Relaxed point defects in InGa7O12 (P-1)

Each is one defect in a periodic cell, named by the atoms that it adds and removes. Nearby atoms may have rearranged, and its site needn't be the most stable one. Unless it was free, the lattice is the bulk crystal's, which may come from another functional.

Hg in place of one In atom (Ga42HgIn5O72, charge +1, atomic moments summing to 1.8 μB), relaxed in r2SCAN:
120
Lattice="-5.5299 1.9304 8.0028 -6.7356 5.2293 -8.0212 -10.6785 -7.115 -0.0168" pbc="T T T"
O -16.553 -2.539 -6.985
Ga -12.647 -0.002 -6.357
Ga -10.715 2.738 -6.395
O -14.345 -1.029 -5.906
Hg -15.74 0.71 -5.705
Ga -7.129 5.076 -5.698
O -9.115 2.557 -5.532
O -14.895 -3.781 -5.081
O -11.858 3.353 -5.075
O -17.361 -0.433 -4.896
O -9.688 -0.425 -4.904
O -12.413 0.556 -4.505
Ga -14.266 -2.184 -4.404
Ga -5.671 2.245 -4.349
Ga -13.288 2.283 -4.34
O -6.984 3.858 -4.307
O -15.043 1.433 -3.702
O -7.41 1.395 -3.734
Ga -8.728 2.99 -3.692
O -12.658 -2.421 -3.563
Ga -18.478 0.317 -3.62
Ga -10.807 0.285 -3.633
O -9.632 4.71 -3.564
O -15.4 -1.435 -3.174
O -10.19 1.908 -2.989
O -12.924 2.705 -2.506
O -5.262 2.696 -2.517
Ga -7.274 0.144 -2.363
In -16.962 -2.597 -2.334
In -9.313 -2.598 -2.33
Ga -14.925 0.129 -2.346
O -18.338 -0.866 -2.186
O -10.695 -0.878 -2.169
O -11.198 -3.577 -1.786
O -8.172 3.549 -1.782
Ga -14.337 -4.598 -1.671
Ga -12.38 -1.882 -1.706
Ga -11.307 2.527 -1.653
Ga -9.354 5.237 -1.709
O -20.964 -0.177 -1.573
O -13.319 -0.192 -1.544
O -5.676 -0.203 -1.537
O -16.162 0.701 -1.095
O -8.51 0.674 -1.082
O -13.871 -2.929 -1.001
O -6.225 -2.939 -0.982
O -10.85 4.202 -1
Ga -11.046 -4.814 -0.405
Ga -15.637 2.326 -0.398
Ga -7.996 2.305 -0.392
O -16.634 -1.988 -0.34
O -9.013 -2.011 -0.318
Ga -17.635 -0.327 -0.32
Ga -9.997 -0.329 -0.304
Ga -2.344 -0.344 -0.298
O -13.61 5.147 -0.322
O -18.859 1.348 -0.244
O -11.22 1.328 -0.227
O -3.565 1.322 -0.223
O -9.308 -5.095 0.227
O -19.372 -1.284 0.175
O -11.735 -1.292 0.193
O -4.081 -1.296 0.2
Ga -20.582 0.358 0.229
Ga -14.951 -2.266 0.348
Ga -7.322 -2.253 0.333
Ga -12.959 0.38 0.27
Ga -5.309 0.369 0.27
O -6.306 2.036 0.284
O -13.954 2.051 0.279
Ga -11.922 4.863 0.353
O -16.722 2.999 0.944
O -12.084 -4.172 0.975
O -14.441 -0.636 1.044
O -9.076 2.963 0.958
O -6.794 -0.649 1.057
O -17.274 0.238 1.494
O -9.637 0.218 1.518
O -1.984 0.224 1.516
Ga -11.667 -2.489 1.612
Ga -8.611 4.628 1.625
Ga -13.609 -5.205 1.659
O -14.776 -3.505 1.739
O -7.125 -3.514 1.741
Ga -10.57 1.922 1.669
O -11.752 3.625 1.743
O -12.263 0.924 2.13
O -4.614 0.909 2.136
Ga -15.671 -0.098 2.324
Ga -8.028 -0.105 2.335
In -13.64 2.648 2.283
In -5.993 2.633 2.287
O -17.679 -2.646 2.462
O -10.028 -2.61 2.485
O -12.76 -1.868 2.959
O -7.559 1.488 3.114
O -13.322 -4.663 3.515
O -10.287 2.463 3.521
Ga -4.497 -0.251 3.598
Ga -12.151 -0.232 3.593
Ga -14.236 -2.948 3.655
O -7.892 -1.365 3.708
O -15.54 -1.348 3.695
O -15.966 -3.81 4.259
Ga -17.28 -2.212 4.3
Ga -9.628 -2.191 4.359
Ga -8.683 2.205 4.378
O -10.549 -0.497 4.455
O -13.273 0.476 4.861
O -5.62 0.456 4.866
O -11.086 -3.297 5.02
O -8.055 3.823 5.028
O -13.832 -2.512 5.503
Ga -5.153 2.052 5.642
In -7.186 -0.676 5.698
O -8.57 1.041 5.842
O -9.076 -1.655 6.241
Ga -10.262 0.048 6.313
Ga -12.216 -2.675 6.35
O -6.374 2.593 6.936

Hg in place of one In atom (Ga42HgIn5O72, atomic moments summing to 0.9 μB), loosely relaxed in r2SCAN:
120
Lattice="-5.5299 1.9304 8.0028 -6.7356 5.2293 -8.0212 -10.6785 -7.115 -0.0168" pbc="T T T"
O -16.577 -2.533 -6.974
Ga -12.664 0.045 -6.364
Ga -10.724 2.733 -6.392
O -13.707 1.761 -6.287
O -14.349 -1.018 -5.916
Hg -15.773 0.716 -5.731
Ga -7.158 5.07 -5.67
O -9.116 2.555 -5.529
O -14.899 -3.778 -5.069
O -11.825 3.366 -5.054
O -9.672 -0.431 -4.892
O -17.42 -0.521 -4.808
O -12.402 0.537 -4.484
Ga -14.268 -2.161 -4.422
Ga -13.294 2.276 -4.386
Ga -5.679 2.244 -4.339
O -6.99 3.817 -4.301
O -15.039 1.446 -3.708
O -7.413 1.372 -3.733
Ga -8.725 2.983 -3.685
O -12.665 -2.424 -3.563
Ga -18.5 0.292 -3.612
Ga -10.801 0.281 -3.628
O -9.619 4.714 -3.552
O -15.372 -1.446 -3.147
O -10.18 1.903 -2.978
O -12.917 2.705 -2.531
O -5.273 2.704 -2.507
In -16.973 -2.57 -2.352
Ga -14.917 0.149 -2.369
Ga -7.278 0.129 -2.359
In -9.31 -2.609 -2.314
O -10.689 -0.884 -2.164
O -18.356 -0.86 -2.142
O -11.204 -3.578 -1.784
O -8.169 3.548 -1.775
Ga -14.346 -4.592 -1.668
Ga -12.383 -1.88 -1.709
Ga -11.316 2.526 -1.659
Ga -9.353 5.235 -1.69
O -20.975 -0.186 -1.561
O -13.32 -0.193 -1.541
O -5.67 -0.201 -1.546
O -16.152 0.696 -1.096
O -8.507 0.676 -1.081
O -13.865 -2.931 -0.989
O -10.853 4.198 -0.995
Ga -11.041 -4.822 -0.402
Ga -15.619 2.324 -0.413
Ga -7.992 2.307 -0.391
O -16.641 -1.984 -0.339
O -8.982 -2.003 -0.316
Ga -2.35 -0.351 -0.3
Ga -17.641 -0.315 -0.309
Ga -9.987 -0.337 -0.3
O -18.859 1.352 -0.252
O -13.611 5.141 -0.335
O -11.215 1.327 -0.232
O -3.571 1.322 -0.226
O -9.306 -5.087 0.183
O -19.387 -1.279 0.194
O -11.732 -1.293 0.192
O -4.088 -1.303 0.196
Ga -20.597 0.376 0.241
Ga -14.958 -2.258 0.345
Ga -12.954 0.376 0.268
Ga -5.31 0.369 0.266
O -6.302 2.043 0.284
O -13.934 2.052 0.269
Ga -7.289 -2.274 0.359
Ga -11.926 4.871 0.356
O -16.669 2.981 0.95
O -12.086 -4.178 0.978
O -14.445 -0.63 1.046
O -6.794 -0.63 1.043
O -9.075 2.966 0.959
O -9.633 0.233 1.512
O -2.008 0.207 1.51
O -17.28 0.261 1.498
Ga -11.662 -2.493 1.615
Ga -8.621 4.633 1.634
Ga -13.607 -5.208 1.663
O -14.783 -3.5 1.734
Ga -10.572 1.925 1.664
O -11.752 3.625 1.741
O -12.261 0.923 2.13
O -4.617 0.915 2.135
Ga -15.681 -0.09 2.324
Ga -8.025 -0.104 2.327
In -13.642 2.648 2.277
In -5.992 2.635 2.289
O -17.686 -2.646 2.465
O -10.031 -2.588 2.469
O -12.771 -1.866 2.948
O -7.562 1.493 3.111
O -13.353 -4.664 3.523
O -10.286 2.468 3.519
Ga -14.242 -2.944 3.649
Ga -12.149 -0.24 3.591
Ga -4.478 -0.24 3.601
O -7.89 -1.353 3.699
O -15.548 -1.343 3.696
O -15.979 -3.805 4.263
Ga -17.287 -2.208 4.304
Ga -9.627 -2.214 4.337
O -10.543 -0.504 4.446
Ga -8.684 2.204 4.378
O -13.271 0.462 4.862
O -5.615 0.463 4.862
O -11.096 -3.307 5.01
O -8.066 3.826 5.029
O -13.831 -2.514 5.487
Ga -5.155 2.056 5.648
In -7.183 -0.683 5.679
O -8.57 1.037 5.838
O -9.072 -1.658 6.227
Ga -12.215 -2.678 6.341
Ga -10.262 0.04 6.305
O -6.391 2.592 6.928
O -11.754 -1.006 6.994

Fe in place of one Ga atom (FeGa41In6O72, charge +1, atomic moments summing to 3.9 μB), loosely relaxed in r2SCAN:
120
Lattice="-5.5299 1.9304 8.0028 -6.7356 5.2293 -8.0212 -10.6785 -7.115 -0.0168" pbc="T T T"
O -5.9 4.542 -6.933
Ga -12.661 0.033 -6.39
Ga -10.713 2.737 -6.387
O -14.417 -1.038 -5.968
Ga -17.815 -2.018 -5.674
In -15.762 0.745 -5.722
O -9.107 2.563 -5.525
O -14.905 -3.784 -5.078
O -11.853 3.354 -5.065
O -17.327 -0.409 -4.923
O -9.692 -0.425 -4.897
O -12.427 0.536 -4.516
Ga -14.276 -2.175 -4.433
Ga -13.31 2.271 -4.363
Ga -5.675 2.239 -4.336
O -6.985 3.858 -4.286
O -15.045 1.407 -3.759
Ga -18.444 0.31 -3.65
O -7.407 1.388 -3.727
Ga -8.719 2.984 -3.682
O -12.676 -2.416 -3.57
Ga -10.822 0.284 -3.634
O -9.632 4.713 -3.531
O -15.395 -1.421 -3.191
O -10.186 1.906 -2.99
O -12.909 2.717 -2.525
O -5.259 2.702 -2.51
Ga -7.268 0.133 -2.359
Ga -14.909 0.162 -2.381
In -16.949 -2.582 -2.333
In -9.309 -2.595 -2.333
O -18.367 -0.854 -2.173
O -10.698 -0.881 -2.173
O -11.199 -3.577 -1.787
O -8.158 3.548 -1.763
Ga -14.335 -4.599 -1.665
Ga -12.388 -1.873 -1.708
Ga -11.305 2.537 -1.661
Ga -9.325 5.206 -1.677
O -13.319 -0.185 -1.552
O -5.665 -0.2 -1.54
O -20.995 -0.133 -1.433
O -16.143 0.705 -1.107
O -8.507 0.667 -1.083
O -13.878 -2.924 -1
O -6.222 -2.932 -0.997
O -10.838 4.213 -0.981
Ga -11.054 -4.812 -0.406
Ga -15.624 2.336 -0.414
Ga -7.991 2.29 -0.383
O -16.647 -1.972 -0.335
O -9.004 -2.027 -0.317
Ga -2.359 -0.354 -0.279
Ga -17.624 -0.291 -0.325
Ga -9.995 -0.337 -0.305
O -18.828 1.369 -0.259
O -13.617 5.141 -0.326
O -11.216 1.339 -0.233
O -3.564 1.324 -0.213
O -11.734 -1.285 0.19
O -4.082 -1.299 0.205
O -19.402 -1.246 0.193
O -9.334 -5.182 0.272
Ga -7.305 -2.274 0.349
Fe -20.623 0.377 0.272
Ga -12.958 0.386 0.262
Ga -5.307 0.361 0.274
O -6.302 2.032 0.292
O -13.946 2.058 0.279
Ga -14.955 -2.258 0.352
Ga -11.946 4.841 0.367
O -16.7 3.001 0.939
O -12.08 -4.162 0.974
O -14.446 -0.627 1.042
O -9.072 2.972 0.956
O -6.792 -0.652 1.051
O -9.621 0.24 1.502
O -1.988 0.221 1.53
O -17.286 0.255 1.496
Ga -11.642 -2.473 1.622
Ga -8.619 4.631 1.636
Ga -13.602 -5.204 1.668
O -14.776 -3.504 1.741
O -7.148 -3.542 1.728
Ga -10.571 1.923 1.665
O -11.756 3.616 1.755
O -12.259 0.923 2.128
O -4.612 0.908 2.149
Ga -15.68 -0.089 2.32
Ga -8.024 -0.104 2.327
In -13.645 2.639 2.291
In -5.987 2.633 2.29
O -10.027 -2.656 2.468
O -17.684 -2.647 2.462
O -12.767 -1.862 2.952
O -7.536 1.476 3.137
O -13.327 -4.671 3.535
O -10.277 2.466 3.519
Ga -4.49 -0.254 3.609
Ga -12.14 -0.235 3.589
Ga -14.224 -2.941 3.652
O -7.882 -1.356 3.7
O -15.549 -1.345 3.692
O -15.963 -3.805 4.268
Ga -17.287 -2.197 4.297
Ga -9.621 -2.206 4.309
O -10.537 -0.498 4.445
Ga -8.68 2.203 4.382
O -13.267 0.473 4.855
O -5.566 0.463 4.923
O -11.077 -3.3 5.007
O -8.05 3.824 5.033
O -13.833 -2.517 5.502
In -7.187 -0.676 5.686
Ga -5.189 2.086 5.664
O -8.562 1.043 5.848
O -9.072 -1.656 6.219
Ga -12.201 -2.666 6.328
Ga -10.257 0.041 6.302
O -6.395 2.593 6.957

Fe in place of one Ga atom (FeGa41In6O72, charge +3, atomic moments summing to 2 μB), relaxed in r2SCAN:
120
Lattice="-5.5299 1.9304 8.0028 -6.7356 5.2293 -8.0212 -10.6785 -7.115 -0.0168" pbc="T T T"
O -16.476 -2.514 -6.991
Ga -10.735 2.725 -6.389
Ga -12.671 0.029 -6.328
O -13.89 1.677 -6.281
O -14.41 -1.035 -5.95
Ga -17.784 -1.988 -5.676
In -15.752 0.759 -5.686
O -9.129 2.554 -5.527
O -14.917 -3.761 -5.077
O -11.874 3.361 -5.067
O -17.305 -0.396 -4.906
O -9.695 -0.414 -4.907
O -12.426 0.549 -4.48
Ga -14.268 -2.171 -4.404
Ga -5.662 2.238 -4.33
Ga -13.324 2.275 -4.336
O -6.964 3.864 -4.319
O -15.049 1.419 -3.727
O -7.4 1.401 -3.729
Ga -8.702 2.997 -3.702
O -12.661 -2.407 -3.563
Ga -18.444 0.317 -3.644
Ga -10.809 0.283 -3.626
O -9.619 4.715 -3.556
O -15.396 -1.414 -3.175
O -10.161 1.907 -2.978
O -12.891 2.728 -2.507
O -5.256 2.695 -2.503
Ga -7.26 0.14 -2.364
Ga -14.923 0.165 -2.357
In -16.939 -2.588 -2.336
In -9.313 -2.579 -2.341
O -10.696 -0.87 -2.159
O -18.369 -0.849 -2.158
O -11.188 -3.572 -1.781
O -8.147 3.556 -1.777
Ga -14.325 -4.597 -1.663
Ga -12.386 -1.87 -1.7
Ga -9.316 5.208 -1.713
Ga -11.286 2.542 -1.65
O -13.325 -0.178 -1.536
O -5.67 -0.212 -1.527
O -20.985 -0.13 -1.42
O -16.175 0.714 -1.092
O -8.51 0.677 -1.085
O -6.221 -2.955 -0.983
O -13.873 -2.921 -0.998
O -10.804 4.224 -0.991
Ga -11.057 -4.81 -0.415
Ga -15.637 2.342 -0.4
Ga -7.984 2.31 -0.385
O -16.655 -1.987 -0.325
O -9.003 -2.03 -0.31
Ga -17.615 -0.318 -0.318
Ga -10 -0.341 -0.295
Ga -2.355 -0.348 -0.28
O -18.982 1.315 -0.254
O -13.574 5.17 -0.311
O -11.205 1.349 -0.225
O -3.547 1.325 -0.211
O -11.735 -1.278 0.199
O -4.075 -1.303 0.21
O -19.438 -1.191 0.225
O -9.305 -5.243 0.283
Fe -20.6 0.383 0.273
Ga -12.943 0.396 0.271
Ga -5.287 0.367 0.275
O -6.299 2.026 0.287
O -13.954 2.058 0.283
Ga -14.954 -2.266 0.351
Ga -7.305 -2.283 0.355
Ga -11.904 4.848 0.351
O -16.747 2.993 0.934
O -9.069 2.996 0.947
O -12.047 -4.167 0.987
O -14.443 -0.626 1.045
O -6.779 -0.66 1.061
O -9.606 0.248 1.502
O -1.945 0.228 1.518
O -17.296 0.271 1.48
Ga -11.636 -2.468 1.626
Ga -13.589 -5.201 1.669
O -14.765 -3.506 1.738
Ga -10.557 1.933 1.666
Ga -8.622 4.64 1.659
O -11.743 3.645 1.751
O -12.25 0.938 2.129
O -4.598 0.909 2.141
Ga -15.688 -0.08 2.32
Ga -8.017 -0.102 2.344
In -13.635 2.65 2.29
In -5.986 2.639 2.283
O -10.029 -2.651 2.491
O -17.678 -2.632 2.457
O -12.772 -1.849 2.952
O -7.523 1.478 3.141
O -13.321 -4.665 3.538
O -10.264 2.472 3.516
Ga -14.236 -2.937 3.641
Ga -12.135 -0.221 3.593
Ga -4.486 -0.244 3.6
O -7.876 -1.354 3.714
O -15.547 -1.336 3.686
O -15.965 -3.798 4.256
Ga -17.279 -2.191 4.296
Ga -9.621 -2.197 4.337
Ga -8.668 2.204 4.387
O -10.538 -0.494 4.456
O -13.268 0.48 4.856
O -5.544 0.461 4.933
O -11.086 -3.299 5.042
O -8.039 3.828 5.035
O -13.872 -2.525 5.506
Ga -5.181 2.097 5.645
In -7.178 -0.663 5.698
O -8.554 1.047 5.858
O -9.06 -1.647 6.237
Ga -12.246 -2.659 6.32
Ga -10.25 0.035 6.311
O -6.37 2.591 6.959

Fe in place of one Ga atom (FeGa41In6O72, charge -3, atomic moments summing to 3.9 μB), relaxed in r2SCAN:
120
Lattice="-5.5299 1.9304 8.0028 -6.7356 5.2293 -8.0212 -10.6785 -7.115 -0.0168" pbc="T T T"
O -5.929 4.558 -6.934
Ga -10.731 2.731 -6.382
Ga -12.694 0.001 -6.344
O -14.348 -0.92 -5.797
In -15.758 0.726 -5.757
Ga -17.814 -2.012 -5.68
O -9.116 2.562 -5.53
O -14.881 -3.778 -5.067
O -11.859 3.357 -5.056
O -17.339 -0.407 -4.914
O -9.665 -0.431 -4.894
O -12.383 0.566 -4.487
Ga -14.261 -2.141 -4.427
Ga -13.32 2.263 -4.358
Ga -5.666 2.258 -4.35
O -6.98 3.851 -4.291
O -15.062 1.409 -3.743
O -7.406 1.386 -3.74
Ga -8.714 2.993 -3.689
O -12.658 -2.417 -3.564
Ga -18.458 0.298 -3.637
Ga -10.793 0.285 -3.628
O -9.626 4.703 -3.566
O -15.382 -1.46 -3.132
O -10.171 1.909 -2.982
O -12.92 2.694 -2.516
O -5.268 2.68 -2.506
Ga -7.273 0.139 -2.364
Ga -14.922 0.152 -2.379
In -16.957 -2.594 -2.316
In -9.307 -2.617 -2.3
O -18.307 -0.87 -2.195
O -10.684 -0.878 -2.166
O -11.214 -3.572 -1.796
O -8.17 3.537 -1.789
Ga -14.335 -4.596 -1.667
Ga -12.378 -1.879 -1.714
O -20.931 -0.185 -1.686
Ga -11.308 2.534 -1.661
Ga -9.346 5.26 -1.7
O -13.315 -0.189 -1.556
O -5.671 -0.203 -1.54
O -16.143 0.675 -1.081
O -8.507 0.677 -1.08
O -13.872 -2.924 -1.004
O -6.235 -2.933 -0.995
O -10.859 4.206 -1.001
Ga -11.03 -4.808 -0.395
Ga -15.651 2.316 -0.399
Ga -7.997 2.313 -0.39
O -16.629 -1.995 -0.318
O -8.99 -1.983 -0.312
Ga -17.659 -0.326 -0.302
Ga -9.994 -0.331 -0.299
Ga -2.339 -0.347 -0.286
O -13.632 5.128 -0.311
O -11.214 1.332 -0.232
O -3.573 1.318 -0.222
O -18.772 1.372 -0.234
O -19.32 -1.363 0.124
O -11.733 -1.289 0.191
O -4.09 -1.302 0.206
Fe -20.619 0.403 0.238
O -9.352 -4.947 0.261
Ga -12.955 0.38 0.255
Ga -5.31 0.367 0.272
O -6.302 2.041 0.278
O -13.948 2.052 0.263
Ga -14.946 -2.261 0.352
Ga -7.307 -2.278 0.368
Ga -11.929 4.873 0.36
O -12.137 -4.15 0.947
O -14.431 -0.628 1.046
O -16.703 2.981 0.971
O -9.071 2.956 0.975
O -6.796 -0.637 1.053
O -17.274 0.236 1.517
O -9.636 0.231 1.516
O -2.004 0.219 1.531
Ga -11.643 -2.492 1.621
Ga -8.609 4.65 1.611
Ga -13.608 -5.201 1.661
O -14.786 -3.502 1.742
Ga -10.569 1.924 1.674
O -11.745 3.617 1.744
O -7.114 -3.499 1.761
O -12.261 0.922 2.127
O -4.621 0.913 2.141
Ga -15.674 -0.097 2.327
Ga -8.033 -0.112 2.338
In -5.999 2.64 2.289
In -13.64 2.653 2.268
O -10.034 -2.65 2.479
O -17.684 -2.641 2.471
O -12.777 -1.865 2.944
O -7.57 1.493 3.109
O -13.316 -4.661 3.507
O -10.293 2.461 3.532
Ga -12.149 -0.243 3.592
Ga -4.497 -0.248 3.609
Ga -14.233 -2.954 3.658
O -7.897 -1.36 3.712
O -15.536 -1.345 3.7
O -15.977 -3.805 4.261
Ga -17.28 -2.202 4.303
Ga -9.637 -2.225 4.316
O -10.542 -0.5 4.449
Ga -8.687 2.198 4.388
O -13.271 0.467 4.866
O -5.649 0.456 4.858
O -11.096 -3.302 5.018
O -8.061 3.824 5.026
O -13.817 -2.508 5.485
In -7.193 -0.698 5.705
Ga -5.142 2.05 5.65
O -8.574 1.035 5.851
O -9.092 -1.667 6.233
Ga -10.266 0.034 6.308
Ga -12.219 -2.696 6.366
O -6.389 2.593 6.931

Fe in place of one Ga atom (FeGa41In6O72, atomic moments summing to 4.8 μB), relaxed in r2SCAN:
120
Lattice="-5.5299 1.9304 8.0028 -6.7356 5.2293 -8.0212 -10.6785 -7.115 -0.0168" pbc="T T T"
O -5.902 4.562 -6.947
Ga -10.725 2.729 -6.386
Ga -12.682 0.011 -6.347
O -14.362 -0.973 -5.861
Ga -17.811 -2.012 -5.683
In -15.751 0.729 -5.723
O -9.115 2.555 -5.529
O -14.892 -3.774 -5.073
O -11.856 3.354 -5.065
O -17.329 -0.413 -4.916
O -9.674 -0.43 -4.894
O -12.395 0.559 -4.493
Ga -14.265 -2.152 -4.422
Ga -13.312 2.268 -4.357
Ga -5.666 2.253 -4.345
O -6.983 3.854 -4.297
O -15.049 1.408 -3.741
O -7.404 1.388 -3.733
Ga -8.718 2.989 -3.688
O -12.665 -2.42 -3.56
Ga -18.448 0.304 -3.647
Ga -10.799 0.286 -3.63
O -9.632 4.705 -3.554
O -15.389 -1.442 -3.152
O -10.175 1.907 -2.982
O -12.912 2.71 -2.519
O -5.266 2.695 -2.508
Ga -7.269 0.138 -2.36
Ga -14.919 0.154 -2.37
In -16.957 -2.585 -2.329
In -9.307 -2.602 -2.321
O -18.338 -0.861 -2.186
O -10.689 -0.878 -2.169
O -11.2 -3.575 -1.79
O -8.163 3.545 -1.779
Ga -14.338 -4.595 -1.667
Ga -12.381 -1.878 -1.708
Ga -11.305 2.534 -1.661
Ga -9.34 5.24 -1.697
O -20.976 -0.183 -1.583
O -13.319 -0.19 -1.547
O -5.671 -0.204 -1.536
O -16.152 0.692 -1.092
O -8.506 0.676 -1.083
O -13.871 -2.927 -0.998
O -6.225 -2.935 -0.989
O -10.845 4.205 -0.993
Ga -11.051 -4.809 -0.401
Ga -15.643 2.323 -0.4
Ga -7.996 2.306 -0.387
O -16.635 -1.986 -0.331
O -8.99 -2.003 -0.319
Ga -17.645 -0.316 -0.31
Ga -9.991 -0.334 -0.303
Ga -2.347 -0.347 -0.291
O -13.613 5.143 -0.326
O -11.217 1.335 -0.232
O -3.571 1.32 -0.221
O -18.834 1.366 -0.244
O -19.359 -1.299 0.163
O -11.728 -1.289 0.193
O -4.081 -1.302 0.205
Fe -20.643 0.41 0.23
O -9.36 -5.074 0.28
Ga -12.955 0.38 0.263
Ga -5.309 0.363 0.275
O -6.307 2.034 0.29
O -13.953 2.051 0.279
Ga -14.95 -2.26 0.35
Ga -7.304 -2.276 0.363
Ga -11.929 4.859 0.357
O -12.115 -4.153 0.957
O -14.436 -0.632 1.046
O -16.713 2.989 0.953
O -9.072 2.968 0.964
O -6.793 -0.646 1.057
O -17.273 0.25 1.5
O -9.627 0.236 1.508
O -1.987 0.224 1.521
Ga -11.641 -2.486 1.624
Ga -8.612 4.645 1.622
Ga -13.606 -5.201 1.663
O -14.785 -3.503 1.741
Ga -10.566 1.925 1.668
O -11.751 3.622 1.746
O -7.135 -3.518 1.751
O -12.257 0.924 2.13
O -4.614 0.911 2.143
Ga -15.675 -0.093 2.322
Ga -8.028 -0.107 2.334
In -13.638 2.645 2.284
In -5.994 2.636 2.291
O -10.033 -2.667 2.478
O -17.686 -2.648 2.469
O -12.77 -1.861 2.947
O -7.559 1.488 3.118
O -13.317 -4.662 3.517
O -10.285 2.467 3.524
Ga -4.496 -0.255 3.605
Ga -12.145 -0.239 3.593
Ga -14.227 -2.946 3.654
O -7.894 -1.359 3.706
O -15.541 -1.344 3.696
O -15.968 -3.805 4.261
Ga -17.284 -2.201 4.301
Ga -9.63 -2.221 4.315
Ga -8.683 2.204 4.383
O -10.542 -0.504 4.451
O -13.267 0.473 4.86
O -5.627 0.455 4.868
O -11.085 -3.304 5.019
O -8.057 3.823 5.032
O -13.822 -2.507 5.493
Ga -5.168 2.054 5.641
In -7.194 -0.688 5.694
O -8.571 1.039 5.845
O -9.08 -1.663 6.231
Ga -12.206 -2.677 6.347
Ga -10.262 0.037 6.307
O -6.388 2.594 6.934

Fe in place of one Ga atom (FeGa41In6O72, charge +2, atomic moments summing to 2.9 μB), loosely relaxed in r2SCAN:
120
Lattice="-5.5299 1.9304 8.0028 -6.7356 5.2293 -8.0212 -10.6785 -7.115 -0.0168" pbc="T T T"
O -16.48 -2.521 -6.994
Ga -10.734 2.72 -6.387
Ga -12.668 0.029 -6.329
O -13.893 1.67 -6.286
O -14.413 -1.043 -5.955
Ga -17.791 -1.997 -5.677
In -15.752 0.756 -5.688
O -9.12 2.551 -5.539
O -14.919 -3.769 -5.086
O -11.861 3.344 -5.061
O -17.306 -0.405 -4.909
O -9.704 -0.418 -4.908
O -12.435 0.536 -4.482
Ga -14.272 -2.18 -4.408
Ga -5.667 2.226 -4.334
Ga -13.313 2.276 -4.335
O -6.967 3.858 -4.321
O -15.048 1.413 -3.733
O -7.401 1.391 -3.733
Ga -8.718 2.982 -3.706
O -12.666 -2.416 -3.565
Ga -18.443 0.316 -3.647
Ga -10.813 0.286 -3.625
O -9.617 4.716 -3.565
O -15.398 -1.42 -3.179
O -10.178 1.91 -2.993
O -12.903 2.725 -2.506
O -5.252 2.695 -2.514
Ga -7.264 0.134 -2.361
Ga -14.917 0.162 -2.361
In -16.942 -2.596 -2.339
In -9.314 -2.579 -2.345
O -18.37 -0.853 -2.161
O -10.698 -0.878 -2.165
O -11.19 -3.578 -1.786
O -8.148 3.548 -1.78
Ga -14.328 -4.603 -1.667
Ga -12.388 -1.869 -1.701
Ga -11.294 2.53 -1.66
Ga -9.319 5.196 -1.721
O -13.325 -0.184 -1.541
O -5.664 -0.215 -1.537
O -20.987 -0.14 -1.425
O -16.175 0.712 -1.101
O -8.505 0.662 -1.084
O -6.225 -2.96 -0.983
O -13.874 -2.928 -1
O -10.808 4.216 -0.996
Ga -11.059 -4.813 -0.419
Ga -15.631 2.336 -0.403
Ga -7.984 2.288 -0.393
O -16.656 -1.992 -0.332
O -9.009 -2.048 -0.311
Ga -2.356 -0.352 -0.287
Ga -17.609 -0.321 -0.324
Ga -9.99 -0.343 -0.299
O -18.985 1.309 -0.258
O -13.571 5.172 -0.321
O -11.211 1.341 -0.229
O -3.549 1.319 -0.216
O -11.733 -1.284 0.196
O -4.071 -1.31 0.206
O -19.439 -1.199 0.219
O -9.306 -5.251 0.281
Ga -14.951 -2.261 0.349
Fe -20.602 0.375 0.27
Ga -12.955 0.389 0.267
Ga -5.301 0.355 0.271
O -6.294 2.028 0.281
O -13.954 2.058 0.282
Ga -11.908 4.838 0.346
Ga -7.307 -2.277 0.354
O -16.746 2.988 0.928
O -9.067 2.986 0.94
O -12.046 -4.169 0.984
O -14.456 -0.624 1.035
O -6.785 -0.66 1.054
O -9.612 0.237 1.504
O -1.944 0.231 1.508
O -17.301 0.267 1.477
Ga -11.637 -2.468 1.628
Ga -13.592 -5.204 1.665
O -14.766 -3.509 1.733
Ga -10.557 1.92 1.659
O -11.743 3.639 1.747
Ga -8.622 4.627 1.652
O -12.253 0.933 2.128
O -4.596 0.903 2.139
Ga -15.685 -0.084 2.312
Ga -8.016 -0.108 2.332
In -13.639 2.641 2.287
In -5.985 2.632 2.275
O -10.031 -2.663 2.491
O -17.679 -2.639 2.452
O -12.764 -1.859 2.959
O -7.525 1.475 3.135
O -13.319 -4.667 3.533
O -10.263 2.467 3.508
Ga -14.231 -2.935 3.634
Ga -4.49 -0.261 3.594
Ga -12.134 -0.228 3.587
O -7.88 -1.358 3.709
O -15.552 -1.339 3.684
O -15.963 -3.804 4.25
Ga -17.282 -2.199 4.292
Ga -9.621 -2.201 4.331
Ga -8.67 2.197 4.381
O -10.538 -0.5 4.456
O -13.266 0.474 4.852
O -5.545 0.457 4.924
O -11.087 -3.304 5.042
O -8.043 3.823 5.028
O -13.877 -2.532 5.506
Ga -5.182 2.09 5.639
In -7.178 -0.672 5.693
O -8.551 1.042 5.851
O -9.062 -1.651 6.235
Ga -12.248 -2.661 6.316
Ga -10.253 0.033 6.309
O -6.367 2.589 6.952
